Relaxed crystal structures

InBr3 (C2/m), relaxed in PBE:
{"group": "C2/m", "cell": {"a": 6.934, "b": 12.007, "c": 7.604, "beta": 106.84}, "sites": [["In", "4g", 0, 0.1667, 0], ["Br", "4i", 0.2102, 0, 0.2162], ["Br", "8j", 0.2522, 0.1791, 0.784]]}

Pb2InBr5 (I4/mcm), relaxed in PBE:
{"group": "I4/mcm", "cell": {"a": 8.519, "c": 14.662}, "sites": [["In", "4a", 0, 0, 0.25], ["Pb", "8h", 0.1654, 0.6654, 0], ["Br", "4c", 0, 0, 0], ["Br", "16l", 0.1559, 0.6559, 0.3639]]}

Cs3InBr6 (P21/c), relaxed in PBE:
{"group": "P2_1/n", "cell": {"a": 8.421, "b": 8.766, "c": 12.063, "beta": 88.83}, "sites": [["In", "2a", 0, 0, 0], ["Cs", "2d", 0, 0, 0.5], ["Cs", "4e", 0.5224, 0.931, 0.2546], ["Br", "4e", 0.1002, 0.0288, 0.2127], ["Br", "4e", 0.7378, 0.1706, 0.0511], ["Br", "4e", 0.1625, 0.2615, 0.9435]]}

Cs2LuInBr6 (P21/c), relaxed in PBE:
{"group": "P2_1/n", "cell": {"a": 8.228, "b": 8.506, "c": 11.815, "beta": 89.97}, "sites": [["Lu", "2a", 0, 0, 0], ["In", "2d", 0, 0, 0.5], ["Cs", "4e", 0.5161, 0.9423, 0.2508], ["Br", "4e", 0.072, 0.014, 0.2285], ["Br", "4e", 0.7272, 0.1844, 0.0365], ["Br", "4e", 0.1821, 0.2697, 0.9624]]}

MgInBr3 (Pnma), relaxed in PBE:
{"group": "Pnma", "cell": {"a": 9.86, "b": 4.004, "c": 15.76}, "sites": [["Mg", "4c", 0.1572, 0.25, 0.0522], ["In", "4c", 0.4992, 0.25, 0.8275], ["Br", "4c", 0.2636, 0.25, 0.2056], ["Br", "4c", 0.1801, 0.25, 0.498], ["Br", "4c", 0.0206, 0.25, 0.9017]]}

KMgBr3 (Pnma), relaxed in PBE:
{"group": "Pnma", "cell": {"a": 9.553, "b": 4.085, "c": 15.4}, "sites": [["Mg", "4c", 0.1629, 0.25, 0.0531], ["K", "4c", 0.4457, 0.25, 0.8228], ["Br", "4c", 0.2739, 0.25, 0.2067], ["Br", "4c", 0.1743, 0.25, 0.4928], ["Br", "4c", 0.0198, 0.25, 0.9007]]}

SrLuInBr6 (P-31c), relaxed in PBE:
{"group": "P-31c", "cell": {"a": 7.624, "c": 14.112}, "sites": [["In", "2b", 0, 0, 0], ["Sr", "2c", "1/3", "2/3", 0.25], ["Lu", "2d", "2/3", "1/3", 0.25], ["Br", "12i", 0.3792, 0.0296, 0.1358]]}

BaLuInBr6 (P-31c), relaxed in PBE:
{"group": "P-31c", "cell": {"a": 7.892, "c": 13.685}, "sites": [["In", "2b", 0, 0, 0], ["Ba", "2c", "1/3", "2/3", 0.25], ["Lu", "2d", "2/3", "1/3", 0.25], ["Br", "12i", 0.3829, 0.0444, 0.1327]]}

CsInBr4 (I41/a), relaxed in PBE:
{"group": "I4_1/a", "origin": 2, "cell": {"a": 7.702, "c": 18.431}, "sites": [["In", "4a", 0, 0.25, 0.125], ["Cs", "4b", 0, 0.25, 0.625], ["Br", "16f", 0.1297, 0.0083, 0.2026]]}

SrLuInBr6 (P312), relaxed in PBE:
{"group": "P312", "cell": {"a": 7.609, "c": 7.104}, "sites": [["In", "1a", 0, 0, 0], ["Sr", "1d", "1/3", "2/3", 0.5], ["Lu", "1f", "2/3", "1/3", 0.5], ["Br", "6l", 0.3784, 0.0291, 0.273]]}

BaLuInBr6 (P-31c), relaxed in PBE:
{"group": "P-31c", "cell": {"a": 7.866, "c": 13.359}, "sites": [["Ba", "2b", 0, 0, 0], ["In", "2c", "1/3", "2/3", 0.25], ["Lu", "2d", "2/3", "1/3", 0.25], ["Br", "12i", 0.3745, 0.0509, 0.1301]]}
